Relaxed structures from a DFT study of Sn at the coincidence interface of Cu(111) with Al-terminated wurtzite AlN(0001)

They can include metastable forms and reference structures, such as a clean host or a free molecule. Learned potentials proposed many of the starting structures, and made any amorphous part.

A periodic cell (Al36Cu90N36Sn), relaxed in r2SCAN with the first 31 atoms held:
163
Lattice="8.849 2.1896 0 -6.3207 6.5687 0 0 0 24.834" pbc="T T T"
Al -0.415 1.695 21.163
Al 2.532 2.424 21.188
Al 5.483 3.158 21.188
Al -2.521 3.887 21.188
Al 0.422 4.62 21.188
Al 3.372 5.347 21.188
Al -4.635 6.074 21.163
Al -1.684 6.802 21.188
Al 1.267 7.54 21.163
N 2.532 8.752 21.696
N -2.098 2.185 21.773
N 0.848 2.913 21.769
N 1.684 5.836 21.773
N 4.638 6.561 21.769
N -3.369 7.286 21.773
N -0.419 8.024 21.769
N 3.796 3.643 21.854
N -1.261 5.103 21.875
Cu 6.308 2.039 23.657
Cu -1.423 2.164 23.677
Cu 3.806 2.225 23.672
Cu 1.15 2.269 23.657
Cu 2.563 4.343 23.672
Cu 5.019 4.361 23.672
Cu 1.365 6.432 23.677
Cu 3.929 6.621 23.657
Cu -3.725 6.712 23.677
Cu 2.532 8.752 23.653
Cu -0.07 4.348 23.751
Cu -2.51 4.449 23.751
Cu -1.202 6.512 23.751
Cu -0.02 1.451 0.849
Cu -5.043 5.85 0.849
Cu 1.279 7.999 0.848
Cu 5.042 1.443 0.895
Cu 2.5 1.488 0.878
Cu -1.274 3.616 0.928
Cu 3.796 3.64 0.904
Cu 6.307 3.594 0.877
Cu 1.269 3.659 0.894
Cu 0.03 5.83 0.928
Cu 2.579 5.837 0.876
Cu 5.075 5.818 0.894
Cu -2.541 5.853 0.928
Cu 1.259 0.716 2.933
Cu 7.586 2.897 2.932
Cu 2.535 7.285 2.932
Cu -2.533 2.893 2.959
Cu 0.003 2.899 2.952
Cu 2.527 2.906 2.961
Cu 5.056 2.901 2.961
Cu -3.795 5.093 2.952
Cu -1.264 5.093 2.961
Cu 1.277 5.093 2.959
Cu 3.798 5.093 2.96
Cu -2.533 7.293 2.961
Cu 0.003 7.286 2.953
Cu -1.272 2.157 4.996
Cu 1.259 2.171 5.007
Cu 3.791 2.173 5.021
Cu 6.319 2.164 5.008
Cu -2.533 4.358 5.008
Cu 0 4.355 5.007
Cu 2.531 4.356 5.02
Cu 5.051 4.356 5.02
Cu 1.275 6.547 4.996
Cu -3.8 6.56 4.997
Cu -1.264 6.55 5.01
Cu 3.795 6.551 5.007
Cu 2.527 8.737 4.991
Cu -1.269 3.588 7.039
Cu -2.561 5.83 7.04
Cu 0.028 5.827 7.039
Cu -0.006 1.43 7.054
Cu 2.519 1.446 7.073
Cu 5.046 1.439 7.077
Cu 1.27 3.624 7.077
Cu 3.789 3.623 7.087
Cu 6.308 3.612 7.071
Cu -5.063 5.817 7.055
Cu 2.539 5.811 7.071
Cu 5.05 5.805 7.078
Cu 1.265 8.003 7.052
Cu 1.267 0.695 9.108
Cu 0.047 2.837 9.144
Cu 7.583 2.901 9.106
Cu -3.871 5.064 9.146
Cu 0.016 7.343 9.143
Cu 2.512 7.266 9.105
Cu -2.569 2.829 9.169
Cu 2.537 2.899 9.152
Cu 5.036 2.899 9.151
Cu 1.332 5.08 9.168
Cu 3.789 5.065 9.152
Cu -2.57 7.333 9.172
Sn -1.269 5.081 9.265
Cu 2.522 8.727 11.119
Cu 1.284 2.126 11.215
Cu -1.236 2.16 11.229
Cu 6.332 2.199 11.209
Cu -3.812 6.51 11.236
Cu 3.746 6.534 11.213
Cu 1.242 6.565 11.226
Cu 3.795 2.169 11.299
Cu 2.525 4.341 11.296
Cu 5.043 4.354 11.294
Cu 0.053 4.329 11.448
Cu -1.28 6.605 11.45
Cu -2.578 4.308 11.452
Al 2.969 0.736 13.607
Al 0.835 2.915 13.613
Al 3.795 3.641 13.587
Al -4.203 4.381 13.614
Al 6.725 4.38 13.607
Al -1.261 5.101 13.646
Al 1.692 5.811 13.607
Al -0.417 8.009 13.613
Al 2.531 8.752 13.617
N -0.431 1.696 14.253
N 2.527 2.43 14.256
N 5.478 3.149 14.255
N -2.529 3.886 14.282
N 0.425 4.612 14.282
N 3.38 5.346 14.254
N -4.627 6.086 14.252
N -1.68 6.806 14.282
N 1.273 7.524 14.252
Al -0.423 1.697 16.16
Al 2.532 2.426 16.157
Al 5.48 3.156 16.156
Al -2.529 3.886 16.175
Al 0.426 4.612 16.175
Al 3.374 5.345 16.156
Al -4.629 6.079 16.16
Al -1.68 6.807 16.175
Al 1.268 7.531 16.159
N 0.848 2.909 16.775
N 3.795 3.643 16.77
N 6.741 4.372 16.776
N -1.261 5.102 16.781
N 1.691 5.829 16.776
N 4.634 6.562 16.775
N -3.366 7.295 16.776
N -0.416 8.024 16.775
N 2.531 8.751 16.763
Al 0.849 2.912 18.674
Al 3.796 3.643 18.665
Al 6.744 4.375 18.674
Al -1.261 5.103 18.672
Al 1.688 5.83 18.674
Al 4.636 6.56 18.674
Al -3.366 7.293 18.674
Al -0.419 8.025 18.674
Al 2.531 8.752 18.665
N -0.419 1.7 19.263
N 2.538 2.429 19.288
N 5.475 3.161 19.288
N -2.523 3.891 19.289
N 0.42 4.616 19.289
N 3.373 5.339 19.288
N -4.629 6.075 19.263
N -1.679 6.801 19.289
N 1.265 7.533 19.263

A periodic cell (Al36Cu90N36Sn), relaxed in r2SCAN with the first 31 atoms held:
163
Lattice="8.849 2.1896 0 -6.3207 6.5687 0 0 0 24.834" pbc="T T T"
Al -0.415 1.695 21.163
Al 2.532 2.424 21.188
Al 5.483 3.158 21.188
Al -2.521 3.887 21.188
Al 0.422 4.62 21.188
Al 3.372 5.347 21.188
Al -4.635 6.074 21.163
Al -1.684 6.802 21.188
Al 1.267 7.54 21.163
N 2.532 8.752 21.696
N -2.098 2.185 21.773
N 0.848 2.913 21.769
N 1.684 5.836 21.773
N 4.638 6.561 21.769
N -3.369 7.286 21.773
N -0.419 8.024 21.769
N 3.796 3.643 21.854
N -1.261 5.103 21.875
Cu 6.308 2.039 23.657
Cu -1.423 2.164 23.677
Cu 3.806 2.225 23.672
Cu 1.15 2.269 23.657
Cu 2.563 4.343 23.672
Cu 5.019 4.361 23.672
Cu 1.365 6.432 23.677
Cu 3.929 6.621 23.657
Cu -3.725 6.712 23.677
Cu 2.532 8.752 23.653
Cu -0.07 4.348 23.751
Cu -2.51 4.449 23.751
Cu -1.202 6.512 23.751
Cu -5.053 5.857 0.848
Cu 1.267 8.008 0.848
Cu -0.029 1.46 0.85
Cu 2.49 1.493 0.874
Cu 5.03 1.452 0.892
Cu -1.283 3.627 0.936
Cu 3.783 3.647 0.896
Cu 6.297 3.606 0.877
Cu 1.257 3.667 0.896
Cu 0.016 5.84 0.931
Cu 2.566 5.845 0.874
Cu 5.065 5.824 0.894
Cu -2.549 5.858 0.93
Cu 1.243 0.727 2.931
Cu 5.03 2.923 2.949
Cu 7.565 2.921 2.932
Cu 3.771 5.107 2.947
Cu 2.508 7.3 2.926
Cu -2.553 2.912 2.969
Cu -0.017 2.916 2.966
Cu 2.505 2.916 2.951
Cu -3.815 5.103 2.952
Cu -1.284 5.11 2.979
Cu 1.248 5.109 2.959
Cu -2.551 7.305 2.959
Cu -0.023 7.308 2.951
Cu -1.303 2.196 5.019
Cu 1.233 2.179 5.008
Cu 3.763 2.192 5.009
Cu 6.274 2.209 4.99
Cu 8.815 2.195 4.975
Cu -2.56 4.385 5.035
Cu -0.033 4.378 5.036
Cu 2.488 4.361 4.994
Cu 5.01 4.391 5.011
Cu -3.807 6.572 4.995
Cu -1.289 6.574 5.03
Cu 1.224 6.569 4.99
Cu 3.757 6.567 4.986
Cu 2.479 5.786 7
Cu -5.062 5.862 6.998
Cu 1.175 8.056 6.992
Cu -0.05 1.468 7.058
Cu 2.501 1.463 7.065
Cu 5.007 1.469 7.082
Cu 1.218 3.63 7.081
Cu 3.745 3.643 7.064
Cu -1.312 3.657 7.113
Cu 6.252 3.672 7.068
Cu -2.553 5.847 7.109
Cu -0.046 5.832 7.106
Cu 5.013 5.847 7.083
Cu 1.249 0.794 9.114
Cu 2.491 2.926 9.138
Cu 4.992 2.93 9.142
Cu 7.483 2.997 9.112
Sn 2.457 7.288 9.123
Cu -2.59 2.939 9.171
Cu -0.056 2.926 9.152
Cu 1.171 5.034 9.181
Cu 3.769 5.044 9.151
Cu -3.777 5.107 9.174
Cu -1.315 5.111 9.228
Cu -2.59 7.313 9.174
Cu -0.146 7.305 9.176
Cu -0.067 0.097 11.2
Cu -1.309 2.234 11.218
Cu 1.217 2.219 11.196
Cu 6.261 2.238 11.22
Cu -3.869 6.581 11.241
Cu 3.734 2.21 11.274
Cu -0.059 4.394 11.341
Cu 2.462 4.393 11.306
Cu 5.007 4.401 11.286
Cu 1.134 6.595 11.319
Cu 3.733 6.571 11.303
Cu -2.595 4.389 11.351
Cu -1.356 6.596 11.351
Al 0.85 2.91 13.608
Al 3.814 3.634 13.589
Al -4.186 4.373 13.63
Al 6.744 4.366 13.61
Al -1.244 5.094 13.614
Al 1.721 5.805 13.624
Al -3.336 7.301 13.613
Al -0.388 7.994 13.611
Al -6.295 6.551 13.651
N -0.412 1.692 14.261
N 2.543 2.426 14.257
N 5.497 3.135 14.253
N -2.507 3.881 14.269
N 0.439 4.606 14.269
N 3.404 5.332 14.273
N -4.6 6.08 14.271
N -1.66 6.797 14.267
N 1.293 7.514 14.273
Al -0.409 1.694 16.166
Al 2.544 2.423 16.159
Al 5.493 3.148 16.157
Al -2.514 3.882 16.167
Al 0.436 4.607 16.167
Al 3.389 5.337 16.168
Al -4.613 6.074 16.172
Al -1.666 6.801 16.166
Al 1.281 7.524 16.173
N -2.097 2.179 16.775
N 0.86 2.907 16.777
N 3.81 3.635 16.774
N -4.199 4.366 16.779
N -1.249 5.097 16.778
N 1.702 5.819 16.779
N -6.305 6.558 16.769
N -3.349 7.292 16.777
N -0.406 8.018 16.777
Al -2.099 2.183 18.673
Al 0.855 2.911 18.675
Al 3.803 3.639 18.667
Al -1.254 5.1 18.67
Al 1.694 5.826 18.676
Al -6.311 6.56 18.67
Al 4.645 6.557 18.677
Al -3.357 7.291 18.675
Al -0.414 8.021 18.675
N -0.413 1.699 19.264
N 2.544 2.427 19.289
N 5.483 3.158 19.289
N -2.515 3.888 19.29
N 0.425 4.613 19.291
N 3.38 5.336 19.289
N -4.621 6.073 19.264
N -1.673 6.798 19.291
N 1.271 7.53 19.264

A slab (Al36Cu91N36Sn, net moment 0.1 μB), relaxed in r2SCAN with the first 31 atoms held:
164
Lattice="8.849 2.1896 0 -6.3207 6.5687 0 0 0 35.53" pbc="T T F"
Al -0.415 1.694 14.159
Al 2.531 2.423 14.184
Al 5.483 3.157 14.184
Al -2.521 3.886 14.184
Al 0.422 4.619 14.184
Al 3.371 5.346 14.184
Al -4.636 6.073 14.159
Al -1.685 6.801 14.184
Al 1.267 7.539 14.159
N 2.531 8.751 14.692
N -2.099 2.185 14.769
N 0.847 2.913 14.765
N 3.795 3.642 14.85
N 1.684 5.836 14.769
N 4.637 6.56 14.765
N -3.369 7.286 14.769
N -0.42 8.023 14.765
N -1.261 5.102 14.871
Cu 2.531 8.751 16.649
Cu 6.308 2.038 16.653
Cu -1.423 2.163 16.673
Cu 3.805 2.225 16.668
Cu 1.149 2.268 16.653
Cu -0.071 4.347 16.747
Cu 2.562 4.343 16.668
Cu -2.511 4.448 16.747
Cu 5.018 4.36 16.668
Cu 1.365 6.431 16.673
Cu -1.203 6.511 16.747
Cu 3.928 6.621 16.653
Cu -3.726 6.712 16.673
Sn -2.544 3.899 4.142
Al -2.147 2.32 6.5
Al 0.829 2.925 6.511
Al -4.074 4.333 6.471
Al -1.37 5.011 6.501
Al 5.829 1.475 6.569
Al 3.859 3.657 6.634
Al -3.316 7.239 6.665
Al 0.003 0.018 6.998
Al 1.677 5.811 6.952
N -0.44 1.737 7.196
N 2.551 2.416 7.158
N 5.526 3.175 7.238
N 0.385 4.602 7.201
N 3.397 5.362 7.194
N -4.62 6.048 7.2
N -1.647 6.765 7.247
N 1.226 7.544 7.175
N -2.536 3.89 7.441
Al -0.444 1.747 9.146
Al 2.535 2.425 9.121
Al 5.499 3.17 9.144
Al 0.381 4.593 9.141
Al 3.413 5.348 9.148
Al -2.529 3.886 9.244
Al -4.596 6.048 9.159
Al -1.672 6.785 9.151
Al 1.222 7.542 9.193
N 0.002 0.002 9.652
N 0.856 2.913 9.735
N 3.797 3.64 9.725
N 1.685 5.822 9.672
N -3.362 7.293 9.729
N 5.881 1.461 9.759
N 6.745 4.362 9.806
N -1.252 5.11 9.805
N 4.622 6.561 9.805
Al 1.686 5.823 11.649
Al -6.315 6.569 11.645
Al 5.89 1.459 11.676
Al 0.853 2.914 11.665
Al 3.796 3.64 11.652
Al 6.744 4.37 11.696
Al -1.257 5.107 11.69
Al 4.631 6.56 11.699
Al -3.363 7.294 11.662
N -0.41 1.697 12.233
N -4.634 6.083 12.229
N 1.268 7.532 12.205
N 2.54 2.428 12.253
N 5.469 3.16 12.27
N -2.523 3.892 12.276
N 0.428 4.615 12.261
N 3.363 5.333 12.256
N -1.684 6.805 12.272
Cu 5.04 1.444 18.731
Cu -0.02 1.451 18.685
Cu 2.499 1.49 18.713
Cu 3.795 3.642 18.737
Cu 6.307 3.594 18.712
Cu 1.27 3.663 18.73
Cu 2.58 5.839 18.713
Cu 5.077 5.817 18.73
Cu -5.042 5.851 18.685
Cu 1.279 7.999 18.685
Cu -1.273 3.617 18.765
Cu 0.029 5.832 18.766
Cu -2.54 5.852 18.765
Cu 1.261 0.717 20.782
Cu -2.53 2.894 20.805
Cu 0.006 2.902 20.798
Cu 2.528 2.91 20.802
Cu 5.055 2.903 20.802
Cu 7.587 2.901 20.78
Cu -3.796 5.093 20.798
Cu -1.262 5.095 20.809
Cu 1.277 5.099 20.805
Cu 3.797 5.096 20.802
Cu -2.536 7.293 20.806
Cu 0.001 7.291 20.798
Cu 2.533 7.289 20.781
Cu 2.525 8.741 22.849
Cu -1.266 2.17 22.857
Cu 1.263 2.17 22.858
Cu 3.789 2.173 22.867
Cu 6.318 2.174 22.858
Cu -2.532 4.36 22.863
Cu 0 4.361 22.863
Cu 2.528 4.361 22.867
Cu 5.052 4.361 22.867
Cu -3.798 6.551 22.857
Cu -1.268 6.552 22.863
Cu 1.262 6.554 22.857
Cu 3.787 6.552 22.858
Cu -0.006 1.444 24.921
Cu 2.522 1.443 24.926
Cu 5.051 1.445 24.926
Cu -1.27 3.633 24.924
Cu 1.258 3.632 24.926
Cu 3.787 3.634 24.932
Cu 6.315 3.635 24.926
Cu -5.064 5.824 24.921
Cu -2.536 5.823 24.924
Cu -0.006 5.824 24.923
Cu 2.522 5.824 24.926
Cu 5.049 5.824 24.926
Cu 1.258 8.014 24.921
Cu 1.254 0.708 26.982
Cu -2.538 2.898 26.982
Cu -0.009 2.898 26.981
Cu 2.519 2.897 26.984
Cu 5.048 2.898 26.984
Cu 7.576 2.898 26.981
Cu -3.804 5.088 26.981
Cu -1.274 5.088 26.98
Cu 1.254 5.087 26.982
Cu 3.782 5.088 26.984
Cu -2.538 7.277 26.982
Cu -0.009 7.278 26.981
Cu 2.518 7.277 26.981
Cu -1.273 2.167 29.023
Cu 1.255 2.166 29.025
Cu 3.784 2.167 29.025
Cu 6.313 2.167 29.024
Cu -2.538 4.357 29.022
Cu -0.01 4.356 29.022
Cu 2.519 4.356 29.025
Cu 5.048 4.357 29.024
Cu -3.801 6.546 29.023
Cu -1.273 6.546 29.023
Cu 1.255 6.546 29.023
Cu 3.783 6.547 29.024
Cu 2.52 8.735 29.024

A slab (Al36Cu91N36, net moment 0.2 μB), relaxed in r2SCAN with the first 31 atoms held:
163
Lattice="8.849 2.1896 0 -6.3207 6.5687 0 0 0 35.53" pbc="T T F"
Al -0.415 1.694 14.159
Al 2.531 2.423 14.184
Al 5.483 3.157 14.184
Al -2.521 3.886 14.184
Al 0.422 4.619 14.184
Al 3.371 5.346 14.184
Al -4.636 6.073 14.159
Al -1.685 6.801 14.184
Al 1.267 7.539 14.159
N 2.531 8.751 14.692
N -2.099 2.185 14.769
N 0.847 2.913 14.765
N 3.795 3.642 14.85
N 1.684 5.836 14.769
N 4.637 6.56 14.765
N -3.369 7.286 14.769
N -0.42 8.023 14.765
N -1.261 5.102 14.871
Cu 2.531 8.751 16.649
Cu 6.308 2.038 16.653
Cu -1.423 2.163 16.673
Cu 3.805 2.225 16.668
Cu 1.149 2.268 16.653
Cu -0.071 4.347 16.747
Cu 2.562 4.343 16.668
Cu -2.511 4.448 16.747
Cu 5.018 4.36 16.668
Cu 1.365 6.431 16.673
Cu -1.203 6.511 16.747
Cu 3.928 6.621 16.653
Cu -3.726 6.712 16.673
Al 5.841 1.47 6.518
Al 0.842 2.913 6.49
Al -4.154 4.359 6.498
Al -2.131 2.218 6.6
Al 3.83 3.618 6.556
Al -1.308 5.092 6.603
Al -3.324 7.29 6.566
Al 1.686 5.812 6.929
Al 0.013 0.013 6.967
N -0.433 1.73 7.231
N 2.526 2.426 7.203
N 0.395 4.599 7.22
N 3.401 5.343 7.2
N -4.604 6.063 7.211
N 1.235 7.543 7.194
N 5.5 3.158 7.256
N -2.53 3.887 7.297
N -1.666 6.796 7.265
Al 2.531 2.426 9.124
Al -0.429 1.736 9.176
Al 5.482 3.157 9.156
Al -2.528 3.886 9.181
Al 0.398 4.591 9.164
Al 3.409 5.335 9.152
Al -4.593 6.063 9.164
Al -1.681 6.806 9.161
Al 1.229 7.542 9.192
N 3.794 3.637 9.744
N 1.69 5.823 9.688
N -6.314 6.565 9.676
N 2.957 0.731 9.751
N 5.888 1.459 9.77
N 0.856 2.914 9.757
N 6.738 4.373 9.773
N -1.263 5.104 9.769
N 4.637 6.558 9.769
Al 5.893 1.457 11.684
Al 0.855 2.913 11.676
Al 3.794 3.639 11.66
Al 6.741 4.375 11.683
Al -1.262 5.104 11.675
Al 1.688 5.824 11.657
Al -6.314 6.564 11.655
Al 4.638 6.557 11.683
Al -3.364 7.295 11.67
N -0.416 1.697 12.228
N -4.631 6.077 12.227
N 1.269 7.531 12.213
N 2.539 2.428 12.264
N 5.473 3.162 12.267
N -2.523 3.891 12.27
N 0.423 4.618 12.257
N 3.368 5.337 12.253
N -1.682 6.801 12.268
Cu 5.039 1.444 18.731
Cu -0.02 1.451 18.685
Cu 2.499 1.49 18.713
Cu 3.795 3.642 18.737
Cu 6.307 3.594 18.712
Cu 1.27 3.663 18.73
Cu 2.58 5.839 18.712
Cu 5.077 5.817 18.73
Cu -5.042 5.851 18.685
Cu 1.279 7.999 18.685
Cu -1.273 3.617 18.765
Cu 0.029 5.832 18.766
Cu -2.54 5.852 18.765
Cu 1.261 0.717 20.781
Cu -2.53 2.894 20.805
Cu 0.006 2.902 20.798
Cu 2.528 2.91 20.802
Cu 5.055 2.903 20.802
Cu 7.587 2.901 20.78
Cu -3.796 5.093 20.798
Cu -1.263 5.095 20.809
Cu 1.277 5.099 20.805
Cu 3.797 5.096 20.802
Cu -2.536 7.293 20.806
Cu 0.001 7.291 20.798
Cu 2.532 7.288 20.781
Cu 2.525 8.741 22.849
Cu -1.266 2.17 22.857
Cu 1.263 2.17 22.858
Cu 3.789 2.173 22.867
Cu 6.318 2.174 22.858
Cu -2.533 4.36 22.863
Cu 0 4.361 22.863
Cu 2.527 4.361 22.867
Cu 5.052 4.36 22.867
Cu -3.798 6.551 22.857
Cu -1.268 6.552 22.863
Cu 1.262 6.553 22.857
Cu 3.787 6.552 22.858
Cu -0.007 1.443 24.921
Cu 2.521 1.443 24.925
Cu 5.051 1.445 24.926
Cu -1.271 3.633 24.924
Cu 1.258 3.632 24.926
Cu 3.786 3.634 24.932
Cu 6.315 3.634 24.926
Cu -5.065 5.824 24.921
Cu -2.536 5.823 24.923
Cu -0.006 5.824 24.923
Cu 2.521 5.824 24.926
Cu 5.049 5.824 24.926
Cu 1.258 8.014 24.921
Cu 1.254 0.708 26.981
Cu -2.538 2.898 26.982
Cu -0.01 2.897 26.981
Cu 2.518 2.897 26.984
Cu 5.048 2.898 26.984
Cu 7.576 2.897 26.981
Cu -3.804 5.088 26.981
Cu -1.274 5.088 26.98
Cu 1.254 5.087 26.981
Cu 3.782 5.088 26.984
Cu -2.538 7.277 26.982
Cu -0.009 7.277 26.981
Cu 2.518 7.277 26.981
Cu -1.273 2.167 29.023
Cu 1.255 2.166 29.024
Cu 3.784 2.166 29.025
Cu 6.313 2.167 29.024
Cu -2.538 4.357 29.022
Cu -0.01 4.356 29.022
Cu 2.518 4.356 29.025
Cu 5.048 4.357 29.024
Cu -3.802 6.546 29.023
Cu -1.273 6.546 29.022
Cu 1.255 6.546 29.023
Cu 3.782 6.546 29.024
Cu 2.519 8.735 29.024

A slab (Al36Cu91N36Sn), relaxed in r2SCAN with the first 31 atoms held:
164
Lattice="8.849 2.1896 0 -6.3207 6.5687 0 0 0 35.53" pbc="T T F"
Al -0.415 1.694 14.159
Al 2.531 2.423 14.184
Al 5.483 3.157 14.184
Al -2.521 3.886 14.184
Al 0.422 4.619 14.184
Al 3.371 5.346 14.184
Al -4.636 6.073 14.159
Al -1.685 6.801 14.184
Al 1.267 7.539 14.159
N 2.531 8.751 14.692
N -2.099 2.185 14.769
N 0.847 2.913 14.765
N 3.795 3.642 14.85
N 1.684 5.836 14.769
N 4.637 6.56 14.765
N -3.369 7.286 14.769
N -0.42 8.023 14.765
N -1.261 5.102 14.871
Cu 2.531 8.751 16.649
Cu 6.308 2.038 16.653
Cu -1.423 2.163 16.673
Cu 3.805 2.225 16.668
Cu 1.149 2.268 16.653
Cu -0.071 4.347 16.747
Cu 2.562 4.343 16.668
Cu -2.511 4.448 16.747
Cu 5.018 4.36 16.668
Cu 1.365 6.431 16.673
Cu -1.203 6.511 16.747
Cu 3.928 6.621 16.653
Cu -3.726 6.712 16.673
Sn -4.623 6.088 4.142
Al 3.792 3.628 6.547
Al -4.261 4.505 6.482
Al -6.185 6.505 6.489
Al -3.457 7.204 6.505
Al -0.429 8.015 6.55
Al 0.901 2.831 6.71
Al -1.338 5.159 6.706
Al 1.758 5.899 6.706
Al 6.731 4.355 7.001
N 0.424 4.613 7.016
N -0.409 1.665 7.203
N 2.572 2.399 7.237
N 5.456 3.129 7.244
N -2.554 3.894 7.197
N 3.418 5.339 7.21
N -1.706 6.844 7.237
N 1.264 7.577 7.216
N -4.63 6.072 7.441
Al 2.557 2.405 9.146
Al 0.428 4.617 9.122
Al 3.399 5.345 9.13
Al -1.7 6.83 9.146
Al 1.269 7.559 9.139
Al -0.389 1.661 9.169
Al 5.45 3.125 9.178
Al -2.56 3.914 9.16
Al -4.631 6.073 9.248
N 0.854 2.919 9.702
N 6.744 4.373 9.676
N -1.255 5.105 9.699
N 1.69 5.829 9.693
N 2.966 0.733 9.809
N 3.787 3.645 9.758
N 4.636 6.541 9.803
N -0.418 8.013 9.762
N 2.516 8.748 9.8
Al -1.258 5.104 11.649
Al 1.688 5.83 11.648
Al -2.104 2.186 11.651
Al 0.853 2.917 11.657
Al 3.791 3.644 11.665
Al 4.636 6.551 11.696
Al -3.36 7.295 11.697
Al -0.419 8.017 11.675
Al 2.525 8.748 11.694
N -0.421 1.71 12.227
N 0.421 4.617 12.243
N -4.628 6.072 12.249
N 1.262 7.522 12.243
N 2.533 2.434 12.268
N 5.48 3.163 12.251
N -2.512 3.887 12.254
N 3.363 5.336 12.267
N -1.673 6.793 12.27
Cu 5.041 1.445 18.731
Cu -0.019 1.452 18.685
Cu 2.5 1.491 18.713
Cu 3.796 3.643 18.737
Cu 6.308 3.595 18.712
Cu 1.27 3.664 18.731
Cu 2.581 5.841 18.713
Cu 5.078 5.819 18.73
Cu -5.041 5.852 18.685
Cu 1.279 8.001 18.685
Cu -1.272 3.619 18.765
Cu 0.029 5.834 18.766
Cu -2.539 5.854 18.766
Cu 1.263 0.719 20.782
Cu -2.528 2.896 20.805
Cu 0.007 2.904 20.799
Cu 2.53 2.912 20.802
Cu 5.057 2.906 20.802
Cu 7.589 2.903 20.781
Cu -3.794 5.095 20.798
Cu -1.261 5.097 20.81
Cu 1.278 5.102 20.805
Cu 3.799 5.098 20.802
Cu -2.534 7.295 20.806
Cu 0.003 7.293 20.798
Cu 2.534 7.291 20.781
Cu 2.528 8.745 22.849
Cu -1.263 2.173 22.857
Cu 1.265 2.173 22.858
Cu 3.791 2.176 22.867
Cu 6.321 2.177 22.858
Cu -2.53 4.363 22.863
Cu 0.002 4.364 22.863
Cu 2.53 4.364 22.867
Cu 5.055 4.364 22.867
Cu -3.796 6.554 22.857
Cu -1.265 6.556 22.863
Cu 1.265 6.557 22.857
Cu 3.79 6.555 22.858
Cu -0.003 1.447 24.921
Cu 2.525 1.447 24.926
Cu 5.054 1.449 24.926
Cu -1.267 3.637 24.924
Cu 1.261 3.636 24.926
Cu 3.789 3.638 24.932
Cu 6.318 3.638 24.926
Cu -5.061 5.828 24.921
Cu -2.533 5.827 24.924
Cu -0.003 5.828 24.923
Cu 2.525 5.828 24.926
Cu 5.052 5.828 24.927
Cu 1.262 8.018 24.921
Cu 1.258 0.712 26.982
Cu -2.534 2.903 26.982
Cu -0.006 2.902 26.981
Cu 2.522 2.902 26.984
Cu 5.052 2.902 26.984
Cu 7.58 2.902 26.981
Cu -3.8 5.093 26.981
Cu -1.271 5.093 26.98
Cu 1.257 5.092 26.982
Cu 3.786 5.092 26.984
Cu -2.534 7.282 26.982
Cu -0.005 7.282 26.981
Cu 2.521 7.282 26.981
Cu -1.269 2.171 29.023
Cu 1.258 2.171 29.025
Cu 3.787 2.171 29.025
Cu 6.316 2.172 29.024
Cu -2.534 4.362 29.022
Cu -0.006 4.361 29.022
Cu 2.522 4.361 29.025
Cu 5.051 4.362 29.024
Cu -3.798 6.551 29.023
Cu -1.269 6.551 29.023
Cu 1.258 6.551 29.023
Cu 3.786 6.551 29.024
Cu 2.523 8.74 29.024
